Relaxed structures from a DFT study of Ba on C's site in SiC (P63mc)

They can include metastable forms and reference structures, such as a clean host or a free molecule. Learned potentials proposed many of the starting structures, and made any amorphous part.

A periodic cell (BaC47Si48, charge +3, atomic moments summing to 0.4 μB), relaxed in r2SCAN:
96
Lattice="0 0 10.0772 9.2335 5.3309 0 0 10.6619 0" pbc="T T T"
Si 0.009 1.778 1.635
C 1.586 2.689 1.866
C 0.008 5.323 1.881
C 3.094 5.335 1.882
C 6.17 5.335 1.88
C 1.546 7.988 1.882
C 4.617 8.002 1.883
C 7.664 8.019 1.867
C 0.008 10.618 1.866
C 3.078 10.667 1.881
C 6.155 10.666 1.882
C 4.631 13.332 1.882
C 7.703 13.319 1.883
Si 4.631 4.446 2.5
Si 1.556 4.457 2.489
Si 0.007 7.1 2.5
Si 3.085 7.108 2.498
Si 6.143 7.109 2.488
Si 1.554 9.755 2.49
Si 4.616 9.778 2.501
Si 7.69 9.791 2.489
Si 3.103 12.441 2.489
Si 6.162 12.439 2.498
Si 7.693 15.088 2.488
C 1.551 4.473 4.398
C 4.647 4.456 4.395
C 0.01 7.081 4.395
C 3.087 7.107 4.393
C 6.138 7.093 4.398
Ba 9.213 7.092 4.376
C 1.577 9.75 4.395
C 4.602 9.79 4.396
C 7.698 9.812 4.395
C 3.115 12.428 4.397
C 6.162 12.441 4.393
C 7.678 15.091 4.399
Si 3.14 5.375 5.043
Si 1.564 7.929 5.043
Si 4.562 8.023 5.048
Si 6.114 10.711 5.043
Si 7.694 13.26 5.047
Si 4.689 13.352 5.043
Si 0.005 5.335 5.054
Si 6.159 5.329 5.055
Si 3.088 10.658 5.054
Si 2.23 3.06 5.321
Si 6.996 8.409 5.325
Si 0.012 9.848 5.325
C 0.005 5.337 6.92
C 3.09 5.348 6.926
C 6.154 5.326 6.92
C 1.557 7.977 6.926
C 4.599 7.994 6.931
C 3.089 10.658 6.92
C 6.151 10.683 6.927
C 4.641 13.324 6.925
C 7.687 13.309 6.931
C 1.544 2.665 6.954
C 7.697 7.995 6.952
C 0.002 10.66 6.952
Si 1.57 11.536 7.55
Si 0.006 3.582 7.55
Si 3.142 3.587 7.592
Si 1.551 6.21 7.572
Si 4.625 6.23 7.57
Si 7.674 6.204 7.551
Si 0.005 8.816 7.591
Si 3.075 8.881 7.571
Si 6.101 8.919 7.591
Si 7.694 11.545 7.571
Si 4.619 11.559 7.572
Si 6.173 14.212 7.57
C 0.008 3.575 9.42
C 7.682 6.208 9.42
C 6.139 8.901 9.45
C 1.564 11.541 9.42
C 3.11 3.569 9.451
C 1.549 6.214 9.454
C 4.625 6.227 9.454
C 0.009 8.857 9.45
C 3.079 8.884 9.455
C 7.698 11.546 9.454
C 4.62 11.556 9.455
C 6.169 14.214 9.453
Si 1.565 2.677 10.004
Si 7.682 8.007 10.004
Si 0.006 10.64 10.003
Si 0.007 5.338 10.065
Si 3.09 5.341 10.075
Si 6.156 5.327 10.064
Si 1.55 7.986 10.075
Si 4.612 7.998 10.076
Si 3.09 10.659 10.065
Si 6.155 10.672 10.075
Si 4.635 13.327 10.075
Si 7.697 13.317 10.076

A periodic cell (BaC47Si48, charge +6), relaxed in r2SCAN:
96
Lattice="0 0 10.0772 9.2335 5.3309 0 0 10.6619 0" pbc="T T T"
Si 0 5.342 0.006
Si 6.146 5.325 0.006
Si 3.087 5.352 0.011
Si 1.552 7.978 0.01
Si 4.594 7.994 0.01
Si 3.087 10.657 0.006
Si 6.146 10.683 0.01
Si 4.64 13.325 0.011
Si 7.681 13.309 0.01
Si 9.23 7.107 1.664
C 1.555 2.675 1.853
C 4.619 2.67 1.891
C -0.001 5.327 1.904
C 3.083 5.331 1.891
C 6.157 5.332 1.903
C 1.535 7.99 1.891
C 4.612 8.001 1.891
C 7.676 8.006 1.854
C 3.073 10.664 1.905
C 6.149 10.662 1.891
C 7.696 13.321 1.891
C 9.232 15.972 1.854
Si 4.615 4.442 2.51
Si 1.547 4.463 2.488
Si 3.076 7.107 2.493
Si 6.13 7.104 2.487
Si 1.55 9.753 2.488
Si 4.614 9.773 2.51
Si 7.683 9.793 2.488
Si 3.099 12.436 2.488
Si 6.154 12.438 2.492
Si 9.231 12.437 2.51
Si 7.678 15.085 2.487
Ba 0.005 1.779 4.346
C 4.627 4.449 4.413
C 1.548 4.457 4.41
C 3.076 7.109 4.386
C 6.136 7.105 4.408
C 1.544 9.76 4.41
C 4.602 9.78 4.412
C 7.686 9.786 4.41
C 3.093 12.44 4.41
C 6.155 12.438 4.386
C 9.232 12.424 4.412
C 7.682 15.089 4.408
Si 3.138 5.394 5.045
Si 1.562 7.916 5.045
Si 4.532 8.018 5.045
Si 6.097 10.722 5.045
Si 7.671 13.243 5.045
Si 4.701 13.348 5.045
Si 0.001 5.339 5.076
Si 6.147 5.326 5.077
Si 3.085 10.658 5.076
Si 2.181 3.037 5.32
Si 7.059 8.359 5.316
Si 9.229 15.26 5.317
C 0.001 5.338 6.937
C 3.085 5.338 6.926
C 6.149 5.327 6.937
C 1.542 7.988 6.926
C 4.607 7.998 6.925
C 3.084 10.659 6.937
C 6.15 10.669 6.926
C 4.626 13.33 6.926
C 7.691 13.318 6.925
C 1.546 2.67 6.964
C 7.688 8 6.963
C 0 10.654 6.963
Si 0.001 3.594 7.564
Si 3.154 3.598 7.627
Si 1.544 6.213 7.579
Si 4.623 6.227 7.58
Si 7.661 6.199 7.564
Si 0.002 8.801 7.626
Si 3.07 8.887 7.579
Si 6.084 8.928 7.626
Si 1.575 11.531 7.564
Si 7.692 11.542 7.58
Si 4.614 11.558 7.579
Si 6.165 14.217 7.579
C 1.541 0.889 9.446
C 0.002 3.555 9.446
C 7.694 6.219 9.445
C 3.118 3.577 9.47
C 1.544 6.212 9.46
C 4.623 6.227 9.461
C 0.001 8.841 9.469
C 3.07 8.887 9.46
C 6.118 8.908 9.469
C 7.693 11.542 9.461
C 4.613 11.558 9.46
C 6.165 14.217 9.461
Si 1.59 2.695 9.983
Si 7.644 8.025 9.982
Si 0 10.604 9.982

A periodic cell (BaC47Si48, charge +5, atomic moments summing to 0.4 μB), relaxed in r2SCAN:
96
Lattice="0 0 10.0772 9.2335 5.3309 0 0 10.6619 0" pbc="T T T"
Si 0.001 5.341 0.001
Si 6.146 5.325 0.001
Si 3.087 5.35 0.009
Si 1.55 7.979 0.008
Si 4.596 7.996 0.009
Si 3.086 10.658 0.001
Si 6.146 10.68 0.008
Si 4.638 13.326 0.009
Si 7.684 13.31 0.009
Si 9.232 7.107 1.722
C 1.556 2.676 1.857
C 4.62 2.67 1.89
C 0.001 5.326 1.894
C 3.084 5.332 1.89
C 6.159 5.332 1.893
C 1.537 7.991 1.89
C 4.613 8.001 1.89
C 7.676 8.007 1.858
C 0 10.641 1.858
C 3.074 10.665 1.894
C 6.15 10.663 1.89
C 7.697 13.322 1.89
Si 4.619 4.444 2.509
Si 1.545 4.465 2.491
Si -0.001 7.104 2.509
Si 3.077 7.108 2.499
Si 6.131 7.101 2.49
Si 1.554 9.755 2.492
Si 4.613 9.775 2.509
Si 7.687 9.796 2.492
Si 3.1 12.434 2.491
Si 6.155 12.438 2.499
Si 7.677 15.086 2.491
C 1.546 4.465 4.404
C 4.635 4.453 4.408
C 0.001 7.087 4.407
C 3.078 7.108 4.392
C 6.134 7.099 4.403
Ba 9.215 7.1 4.432
C 1.558 9.755 4.402
C 4.599 9.785 4.408
C 7.689 9.8 4.402
C 3.1 12.434 4.404
C 6.155 12.439 4.392
C 7.676 15.09 4.403
Si 3.137 5.387 5.046
Si 1.561 7.922 5.046
Si 4.542 8.019 5.049
Si 6.102 10.718 5.046
Si 4.694 13.35 5.046
Si 7.677 13.251 5.049
Si 0 5.336 5.069
Si 6.152 5.328 5.069
Si 3.082 10.659 5.069
Si 2.213 3.055 5.322
Si 7.009 8.393 5.323
Si 0.001 9.87 5.324
C 0 5.336 6.934
C 3.084 5.343 6.928
C 6.149 5.327 6.934
C 1.547 7.983 6.928
C 4.6 7.996 6.931
C 3.082 10.659 6.933
C 6.148 10.676 6.929
C 4.63 13.327 6.928
C 7.685 13.313 6.931
C 1.545 2.669 6.96
C 7.688 7.999 6.959
C 9.232 15.986 6.959
Si 0.001 3.587 7.559
Si 3.147 3.594 7.613
Si 1.544 6.212 7.578
Si 4.621 6.228 7.578
Si 7.665 6.202 7.559
Si 0 8.807 7.611
Si 3.069 8.884 7.578
Si 6.089 8.923 7.61
Si 1.568 11.534 7.559
Si 7.69 11.543 7.578
Si 4.613 11.558 7.578
Si 6.166 14.215 7.578
C 1.541 0.889 9.442
C 0.002 3.556 9.442
C 7.693 6.218 9.442
C 3.115 3.575 9.465
C 1.544 6.212 9.46
C 4.622 6.228 9.46
C 0.002 8.844 9.464
C 3.07 8.887 9.46
C 6.122 8.907 9.464
C 7.692 11.542 9.46
C 4.612 11.558 9.46
C 6.165 14.216 9.46
Si 1.585 2.692 9.985
Si 7.649 8.022 9.984
Si -0.001 10.61 9.984

A periodic cell (BaC47Si48, charge -1, atomic moments summing to 0.5 μB), relaxed in r2SCAN:
96
Lattice="0 0 10.0772 9.2335 5.3309 0 0 10.6619 0" pbc="T T T"
Si 4.612 2.676 0.014
Si 3.068 5.343 0.014
Si 6.14 5.341 0.002
Si 1.524 7.999 0.01
Si 4.596 8.008 0.022
Si 6.137 10.676 0.022
Si 9.218 10.668 0.001
Si 7.687 13.331 0.008
Si 9.197 7.13 1.571
C 1.586 2.698 1.873
C 4.619 2.679 1.899
C 3.076 5.343 1.899
C 6.149 5.346 1.892
C 1.528 7.992 1.896
C 4.595 8.004 1.905
C 7.617 8.043 1.896
C 3.077 10.666 1.889
C 6.141 10.679 1.903
C 9.221 10.658 1.888
C 7.687 13.326 1.895
C 9.231 15.94 1.867
Si 7.682 4.439 2.506
Si 1.537 4.455 2.507
Si 4.614 4.456 2.525
Si 3.063 7.114 2.537
Si 6.127 7.12 2.534
Si 1.544 9.763 2.512
Si 4.612 9.778 2.525
Si 7.67 9.793 2.533
Si 3.091 12.443 2.513
Si 6.149 12.449 2.535
Si 9.222 12.433 2.521
Ba 0.393 1.535 4.165
C 7.645 4.446 4.391
C 1.527 4.488 4.397
C 4.633 4.468 4.406
C 3.06 7.122 4.427
C 6.078 7.11 4.422
C 1.589 9.738 4.408
C 4.62 9.779 4.417
C 7.658 9.846 4.419
C 3.143 12.424 4.417
C 9.223 12.401 4.396
C 6.156 12.454 4.424
Si 6.148 5.35 5.044
Si 9.216 10.663 5.043
Si 4.669 2.705 5.071
Si 3.11 5.371 5.06
Si 1.508 7.953 5.083
Si 4.584 8.01 5.055
Si 3.105 10.645 5.054
Si 6.137 10.694 5.052
Si 7.709 13.301 5.072
Si 7.44 8.152 5.185
Si 2.233 3.084 5.354
Si 9.22 15.155 5.365
C 6.141 5.332 6.923
C 4.6 8.009 6.939
C 3.079 10.66 6.926
C 6.136 10.671 6.939
C 9.225 10.673 6.92
C 1.519 2.668 6.99
C 3.08 5.362 6.955
C 9.219 5.364 6.99
C 1.56 7.966 6.974
C 7.628 8.036 7.029
C 4.636 13.328 6.963
C 7.654 13.301 6.966
Si 3.114 3.588 7.595
Si 1.541 6.214 7.591
Si 4.612 6.244 7.577
Si 7.66 6.236 7.558
Si 3.07 8.876 7.582
Si 6.105 8.914 7.602
Si 9.205 8.909 7.554
Si 1.55 11.544 7.561
Si 7.672 11.546 7.578
Si 4.617 11.561 7.579
Si 6.158 14.215 7.588
Si 9.222 14.168 7.561
C 7.638 6.208 9.415
C 9.216 8.937 9.413
C 1.569 11.535 9.418
C 3.089 3.575 9.47
C 6.151 3.567 9.474
C 1.525 6.218 9.476
C 4.606 6.235 9.468
C 3.063 8.89 9.471
C 6.104 8.917 9.475
C 4.607 11.564 9.467
C 7.679 11.552 9.469
C 9.224 14.195 9.453
Si 1.507 2.664 10.031
Si 9.219 5.352 10.024
Si 7.684 8.002 10.033
Si 3.076 10.666 10.076

A periodic cell (BaC47Si48, charge -2), relaxed in r2SCAN:
96
Lattice="0 0 10.0772 9.2335 5.3309 0 0 10.6619 0" pbc="T T T"
Si 4.611 2.676 -0.001
Si 3.074 5.326 0.001
Si 1.526 7.994 0
Si 4.606 8.001 0.023
Si 6.144 10.668 0.022
Si 7.697 13.331 0.001
Si 9.21 7.121 1.555
C 0.006 10.598 1.849
C 1.599 2.69 1.851
C 4.629 2.675 1.885
C 3.082 5.335 1.888
C 6.159 5.344 1.877
C 1.536 7.98 1.886
C 4.6 7.996 1.905
C 7.627 8.036 1.895
C 9.224 10.65 1.877
C 3.084 10.656 1.877
C 6.147 10.676 1.904
C 7.694 13.321 1.888
Si 1.54 4.443 2.502
Si 4.625 4.454 2.515
Si 3.068 7.1 2.546
Si 6.136 7.114 2.534
Si 1.552 9.751 2.506
Si 4.617 9.771 2.525
Si 7.676 9.787 2.534
Si 3.103 12.435 2.505
Si 9.228 12.423 2.515
Si 6.155 12.45 2.545
Si 7.691 15.099 2.501
Ba 0.426 1.526 4.145
C 1.508 4.466 4.375
C 4.659 4.477 4.381
C 7.656 4.455 4.377
C 3.058 7.09 4.433
C 6.08 7.112 4.42
C 1.607 9.721 4.395
C 4.627 9.767 4.415
C 7.649 9.848 4.419
C 3.157 12.4 4.394
C 9.226 12.386 4.383
C 6.157 12.47 4.431
Si 6.16 5.35 5.029
Si 4.575 7.994 5.049
Si 3.112 10.639 5.042
Si 9.22 10.648 5.029
Si 6.134 10.706 5.049
Si 4.638 2.725 5.084
Si 3.116 5.306 5.076
Si 1.502 7.947 5.083
Si 7.733 13.308 5.075
Si 7.448 8.149 5.185
Si 2.277 3.092 5.355
Si 9.23 15.14 5.357
C 0 5.336 6.913
C 6.15 5.328 6.914
C 4.609 8.009 6.938
C 3.085 10.656 6.92
C 6.14 10.663 6.938
C 1.507 2.658 6.983
C 3.094 5.38 6.972
C 9.223 5.363 6.984
C 1.574 7.958 6.975
C 7.625 8.036 7.031
C 4.666 13.313 6.976
C 7.66 13.287 6.97
Si 3.121 3.582 7.526
Si 7.669 6.232 7.546
Si 9.212 8.899 7.544
Si 1.549 11.546 7.548
Si 9.23 14.163 7.527
Si 1.553 6.211 7.588
Si 4.62 6.243 7.576
Si 3.076 8.872 7.576
Si 6.108 8.911 7.603
Si 7.677 11.538 7.574
Si 4.625 11.558 7.577
Si 6.17 14.206 7.586
C 3.092 3.567 9.436
C 7.643 6.202 9.403
C 9.223 8.938 9.404
C 1.58 11.526 9.405
C 9.231 14.194 9.437
C 6.159 3.563 9.472
C 1.532 6.212 9.473
C 4.615 6.232 9.467
C 3.073 8.881 9.467
C 6.118 8.908 9.479
C 7.682 11.547 9.467
C 4.615 11.556 9.467
Si 1.519 2.66 10.013
Si 9.227 5.351 10.011
Si 7.703 7.991 10.035
Si 6.148 5.338 10.072
Si 3.083 10.658 10.069
Si 9.223 10.664 10.072

A periodic cell (BaC91Si92, charge -2), relaxed in r2SCAN:
184
Lattice="1.5389 7.9964 10.0772 10.7724 7.9964 0 -9.2335 10.6619 0" pbc="T T T"
Si -3.077 5.32 0.004
Si 3.073 5.324 0.01
Si 6.153 5.331 -0.001
Si -4.614 7.995 0.016
Si -1.54 7.989 0.009
Si 1.536 7.99 0.008
Si 4.613 7.998 0.01
Si -0.001 10.646 0.004
Si -3.08 10.662 0.018
Si 3.081 10.66 0.015
Si -4.625 13.334 0.002
Si -1.551 13.335 0.004
Si 0.004 15.999 0.005
Si -0.001 1.777 1.611
C 1.59 2.695 1.898
C 0 5.328 1.881
C 3.087 5.335 1.896
C -4.623 7.995 1.9
C -1.546 7.989 1.898
C 1.543 7.99 1.897
C 4.622 7.999 1.896
C 7.697 7.998 1.873
C -6.158 10.663 1.881
C -3.082 10.661 1.903
C -0.004 10.654 1.893
C 3.076 10.658 1.898
C 6.149 10.663 1.885
C 9.179 10.692 1.89
C -4.611 13.331 1.893
C -1.54 13.326 1.893
C 1.538 13.317 1.877
C 4.609 13.328 1.88
C 7.685 13.327 1.89
C -3.066 15.999 1.882
C 0 15.985 1.89
C 3.077 15.987 1.887
C 1.537 18.598 1.895
Si -1.547 4.455 2.515
Si 1.547 4.455 2.518
Si -3.089 7.105 2.533
Si -0.001 7.104 2.521
Si 3.087 7.108 2.534
Si 6.164 7.108 2.52
Si -4.623 9.772 2.528
Si -1.545 9.767 2.526
Si 1.537 9.768 2.525
Si 4.617 9.775 2.532
Si 7.681 9.772 2.512
Si -6.141 12.438 2.518
Si -3.077 12.441 2.535
Si -0.002 12.434 2.517
Si 3.075 12.437 2.519
Si 6.14 12.443 2.517
Si -4.598 15.112 2.52
Si -1.535 15.101 2.531
Si 1.539 15.09 2.512
Si 4.609 15.099 2.531
Si -0.009 17.757 2.515
Si 3.084 17.758 2.517
C 1.523 4.492 4.395
C -0.002 7.11 4.413
C 3.093 7.114 4.421
C 7.669 9.736 4.391
C -4.622 9.771 4.421
C -1.548 9.765 4.415
C 1.532 9.768 4.415
C 4.612 9.78 4.419
C -6.123 12.4 4.396
C -3.071 12.438 4.424
C -0.004 12.424 4.411
C 3.07 12.428 4.412
C 6.105 12.46 4.389
C 9.253 12.487 4.392
C 1.54 15.048 4.385
C -4.562 15.134 4.394
C -1.524 15.089 4.423
C 4.604 15.099 4.422
C 7.674 15.104 4.42
C -3.066 17.774 4.413
C -0.05 17.762 4.393
C 3.125 17.767 4.395
Ba 1.545 20.435 4.394
Si 0.001 5.346 5.05
Si -1.556 7.986 5.03
Si 1.546 7.989 5.035
Si 4.629 8.004 5.033
Si -3.084 10.663 5.04
Si -0.009 10.653 5.034
Si 3.074 10.656 5.035
Si -1.536 13.319 5.04
Si 1.534 13.307 5.028
Si 4.597 13.33 5.037
Si -3.046 15.998 5.04
Si 6.139 15.988 5.043
Si 6.147 10.704 5.077
Si 7.647 13.311 5.078
Si -4.603 13.37 5.081
Si -6.107 15.984 5.077
Si 0.038 15.96 5.08
Si 3.041 15.965 5.081
Si -1.546 18.655 5.053
Si 4.626 18.653 5.055
Si 8.505 11.085 5.355
Si -6.96 13.752 5.356
Si 1.537 17.813 5.358
C 1.536 7.999 6.918
C -3.081 10.648 6.926
C -0.009 10.661 6.916
C 3.064 10.66 6.918
C -1.53 13.314 6.928
C 1.54 13.332 6.913
C 4.617 13.315 6.93
C 10.771 13.329 6.934
C -3.076 15.993 6.934
C 6.148 16 6.932
C 9.227 15.991 6.908
C -4.599 18.658 6.912
C -1.535 18.656 6.942
C 4.616 18.66 6.941
C 6.106 10.644 6.969
C -4.558 13.309 6.974
C 7.678 13.383 6.971
C -6.141 16.049 6.968
C -0.04 15.953 6.975
C 3.118 15.954 6.975
C 1.539 18.672 7.006
C 0.015 21.315 7.002
C 3.062 21.316 7
Si -0.013 8.881 7.529
Si 3.092 8.877 7.533
Si 1.531 11.559 7.532
Si 7.648 11.578 7.541
Si 1.538 16.826 7.545
Si 4.665 22.24 7.536
Si -1.549 11.545 7.554
Si 4.597 11.543 7.572
Si -3.051 14.212 7.576
Si -0.006 14.195 7.572
Si 3.089 14.196 7.574
Si 6.14 14.233 7.577
Si 9.225 14.228 7.567
Si -7.688 16.893 7.569
Si -4.606 16.898 7.571
Si -1.545 16.869 7.58
Si 4.619 16.873 7.577
Si 7.692 16.873 7.553
Si -3.086 19.548 7.572
Si -0.006 19.542 7.59
Si 3.084 19.543 7.587
Si 6.171 19.544 7.575
Si 1.538 22.222 7.585
C 3.12 8.86 9.401
C -1.545 11.547 9.438
C 1.534 11.591 9.401
C 7.686 16.879 9.45
C 10.731 16.859 9.398
C 3.075 24.879 9.45
C 4.607 11.553 9.453
C -3.067 14.22 9.467
C -0.002 14.208 9.464
C 3.078 14.21 9.465
C 6.144 14.221 9.468
C 9.233 14.212 9.456
C -4.604 16.88 9.463
C -1.54 16.885 9.473
C 1.537 16.861 9.468
C 4.615 16.884 9.469
C -3.07 19.546 9.464
C -0.002 19.544 9.476
C 3.081 19.541 9.47
C 6.154 19.544 9.465
C -1.555 22.219 9.462
C 1.537 22.216 9.469
C 4.629 22.22 9.455
Si 1.539 8.036 10.039
Si 0.028 10.642 10.035
Si 3.041 10.64 10.041
Si 1.538 13.329 10.069
Si 9.225 15.989 10.06
Si -4.607 18.654 10.068
Si 7.698 18.657 10.075
Si 3.088 21.327 10.071
Si 6.155 21.331 10.075
Si 4.617 23.992 10.074

A periodic cell (BaC91Si92, atomic moments summing to 0.9 μB), relaxed in r2SCAN:
184
Lattice="1.5389 7.9964 10.0772 10.7724 7.9964 0 -9.2335 10.6619 0" pbc="T T T"
Si 6.152 5.338 0.002
Si -4.616 7.996 0.004
Si -1.54 7.989 0.001
Si 1.537 7.99 0
Si 4.615 8 -0.001
Si -3.08 10.661 0.006
Si 3.079 10.661 0.002
Si -1.543 13.329 0.003
Si 4.625 13.328 0.001
Si -0.001 1.776 1.594
C 1.589 2.693 1.893
C 0 5.324 1.886
C 3.087 5.335 1.887
C -4.624 7.998 1.889
C -1.544 7.99 1.89
C 1.541 7.992 1.888
C 4.622 7.999 1.886
C 7.697 7.999 1.873
C -6.157 10.665 1.88
C -3.081 10.66 1.891
C -0.003 10.656 1.882
C 3.074 10.659 1.885
C 6.148 10.662 1.879
C 9.181 10.69 1.887
C -4.609 13.33 1.887
C -1.537 13.325 1.885
C 1.538 13.318 1.873
C 4.614 13.325 1.881
C 7.685 13.329 1.883
C -3.07 15.998 1.884
C 0 15.984 1.879
C 3.078 15.988 1.883
C 1.538 18.598 1.888
Si -1.552 4.453 2.502
Si 1.552 4.453 2.504
Si -3.089 7.11 2.512
Si -0.001 7.106 2.514
Si 3.084 7.112 2.512
Si 6.162 7.109 2.513
Si -4.62 9.773 2.518
Si -1.541 9.769 2.514
Si 1.535 9.77 2.513
Si 4.611 9.775 2.511
Si 7.679 9.776 2.499
Si -6.139 12.442 2.505
Si -3.071 12.437 2.516
Si 0.001 12.433 2.51
Si 3.076 12.436 2.511
Si 6.146 12.44 2.507
Si -4.604 15.11 2.51
Si -1.535 15.099 2.52
Si 1.539 15.091 2.506
Si 4.612 15.099 2.52
Si -0.009 17.753 2.505
Si 3.085 17.756 2.509
C 1.536 4.49 4.401
C -0.002 7.109 4.407
C 3.089 7.131 4.404
C 7.66 9.75 4.399
C -4.621 9.776 4.412
C -1.544 9.768 4.404
C 1.529 9.772 4.403
C 4.598 9.774 4.403
C -6.117 12.418 4.405
C -3.057 12.428 4.408
C 0 12.426 4.403
C 3.075 12.428 4.403
C 6.131 12.447 4.397
C 9.236 12.486 4.399
C -4.588 15.12 4.4
C -1.536 15.085 4.412
C 1.539 15.055 4.38
C 4.614 15.092 4.411
C 7.677 15.123 4.404
C -3.071 17.773 4.406
C -0.049 17.762 4.39
C 3.125 17.769 4.394
Ba 1.543 20.362 4.366
Si -1.55 7.997 5.023
Si 1.539 8.002 5.028
Si 4.628 8.004 5.026
Si -3.078 10.654 5.032
Si -0.009 10.657 5.026
Si 3.063 10.659 5.028
Si 6.099 10.679 5.049
Si -1.526 13.318 5.034
Si 1.537 13.309 5.021
Si 4.6 13.327 5.033
Si 7.645 13.37 5.049
Si -6.107 16.04 5.047
Si -3.052 15.996 5.036
Si 6.137 15.997 5.035
Si -0.001 5.354 5.053
Si -4.552 13.345 5.052
Si 0.021 15.949 5.068
Si 3.054 15.953 5.069
Si -1.549 18.646 5.054
Si 4.63 18.648 5.057
Si 8.544 11.062 5.332
Si -7.003 13.729 5.333
Si 1.537 17.811 5.356
C 1.538 7.997 6.909
C -3.082 10.652 6.917
C -0.008 10.66 6.908
C 3.07 10.659 6.91
C 6.13 10.652 6.941
C -4.584 13.319 6.947
C -1.536 13.315 6.919
C 1.539 13.331 6.904
C 4.617 13.316 6.921
C 10.769 13.331 6.927
C 7.68 13.357 6.944
C -6.144 16.022 6.939
C -3.077 15.993 6.925
C 6.152 15.996 6.922
C 9.225 15.99 6.899
C -4.602 18.657 6.901
C -1.536 18.654 6.935
C 4.617 18.657 6.935
C -0.038 15.954 6.964
C 3.117 15.956 6.964
C 1.54 18.683 6.99
C -0.001 21.326 6.985
C 3.08 21.328 6.984
Si -0.013 8.88 7.525
Si 3.091 8.877 7.527
Si -1.547 11.544 7.546
Si 1.531 11.56 7.526
Si 1.539 16.823 7.55
Si 7.693 16.876 7.547
Si 4.601 11.547 7.559
Si 7.644 11.579 7.592
Si -3.054 14.216 7.566
Si -0.007 14.193 7.567
Si 3.085 14.196 7.567
Si 6.138 14.229 7.566
Si 9.226 14.23 7.558
Si -7.691 16.892 7.558
Si -4.604 16.896 7.56
Si -1.543 16.866 7.574
Si 4.621 16.869 7.572
Si -3.083 19.543 7.563
Si -0.01 19.538 7.583
Si 3.09 19.538 7.58
Si 6.168 19.54 7.565
Si 1.538 22.233 7.577
Si 4.669 22.242 7.593
C 3.118 8.86 9.393
C -1.546 11.548 9.43
C 1.534 11.591 9.394
C 4.612 11.552 9.441
C 9.23 14.212 9.447
C 7.686 16.88 9.441
C 10.732 16.857 9.391
C 3.077 24.874 9.436
C -3.07 14.219 9.456
C -0.002 14.209 9.458
C 3.077 14.21 9.459
C 6.148 14.22 9.457
C -4.608 16.88 9.451
C -1.54 16.884 9.463
C 1.537 16.865 9.462
C 4.615 16.883 9.46
C -3.071 19.548 9.453
C -0.002 19.546 9.463
C 3.079 19.545 9.458
C 6.155 19.546 9.454
C -1.551 22.219 9.471
C 1.538 22.212 9.456
C 4.629 22.219 9.469
Si 1.538 8.033 10.027
Si 0.025 10.643 10.023
Si 3.042 10.64 10.027
Si -1.537 13.316 10.069
Si 1.537 13.326 10.063
Si 4.612 13.32 10.074
Si 9.225 15.991 10.053
Si 1.538 18.645 10.073
Si -4.609 18.657 10.059
Si 7.699 18.657 10.065
Si -3.092 21.325 10.076
Si 3.082 21.322 10.074
Si 1.542 23.995 10.072
Si 4.617 24.001 10.076
